Relaxed crystal structures

HfTiN (P4/nmm), relaxed in r2SCAN:
{"group": "P4/nmm", "origin": 2, "cell": {"a": 3.223, "c": 7.88}, "sites": [["Hf", "2c", 0.25, 0.25, 0.1432], ["Ti", "2c", 0.25, 0.25, 0.5949], ["N", "2c", 0.25, 0.25, 0.8636]]}

HfNbN (P4/nmm), relaxed in r2SCAN:
{"group": "P4/nmm", "origin": 2, "cell": {"a": 3.285, "c": 7.812}, "sites": [["Hf", "2c", 0.25, 0.25, 0.149], ["Nb", "2c", 0.25, 0.25, 0.5852], ["N", "2c", 0.25, 0.25, 0.8688]]}
